Relaxed point defects in CuAl (Pm-3m)

Each is one defect in a periodic cell, named by the atoms that it adds and removes. Nearby atoms may have rearranged, and its site needn't be the most stable one. Unless it was free, the lattice is the bulk crystal's, which may come from another functional.

One Cu vacancy (Al32Cu31), relaxed in r2SCAN:
63
Lattice="5.9129 -5.9129 -5.9129 5.9129 5.9129 -5.9129 5.9129 5.9129 5.9129" pbc="T T T"
Cu 8.877 0 -8.877
Al 7.396 -1.477 -7.396
Al 7.396 1.477 -7.396
Al 10.343 1.483 -7.39
Cu 5.913 -2.955 -5.913
Cu 5.913 0 -5.913
Cu 8.869 0 -5.913
Cu 5.913 2.955 -5.913
Cu 8.862 2.964 -5.913
Cu 11.826 2.956 -5.913
Al 4.475 -4.475 -4.475
Al 4.475 4.475 -4.475
Al 7.351 4.475 -4.475
Al 4.43 -1.477 -4.43
Al 7.396 -1.477 -4.43
Al 4.43 1.477 -4.43
Al 7.396 1.477 -4.43
Al 10.343 1.483 -4.436
Al 10.349 4.43 -4.43
Al 13.303 4.43 -4.43
Cu 2.956 -2.956 -2.956
Cu 5.913 -2.964 -2.964
Cu 5.913 0 -2.956
Cu 2.956 2.956 -2.956
Cu 5.913 2.964 -2.964
Cu 8.869 2.956 -2.956
Cu 5.913 5.913 -2.955
Cu 8.862 5.913 -2.964
Cu 11.826 5.913 -2.956
Cu 2.949 0 -2.949
Cu 8.877 0 -2.949
Cu 11.826 2.949 -2.949
Al 4.436 -1.483 -1.483
Al 7.39 -1.483 -1.483
Al 4.436 1.483 -1.483
Al 7.39 1.483 -1.483
Al 4.43 4.43 -1.477
Al 7.396 4.43 -1.477
Al 10.343 4.436 -1.483
Al 7.396 7.396 -1.477
Al 10.343 7.39 -1.483
Al 1.438 -1.438 -1.438
Al 1.438 1.438 -1.438
Al 10.388 1.438 -1.438
Cu 2.958 0 0
Cu 5.913 0 0
Cu 8.868 0 0
Cu 2.949 2.949 0
Cu 8.877 2.949 0
Cu 5.913 2.956 0
Cu 5.913 5.913 0
Cu 8.869 5.913 0
Cu 8.877 8.877 0
Al 1.438 1.438 1.438
Al 4.436 1.483 1.483
Al 7.39 1.483 1.483
Al 4.43 4.43 1.477
Al 7.396 4.43 1.477
Al 7.396 7.396 1.477
Cu 2.956 2.956 2.956
Cu 5.913 2.964 2.964
Cu 5.913 5.913 2.955
Al 4.475 4.475 4.475
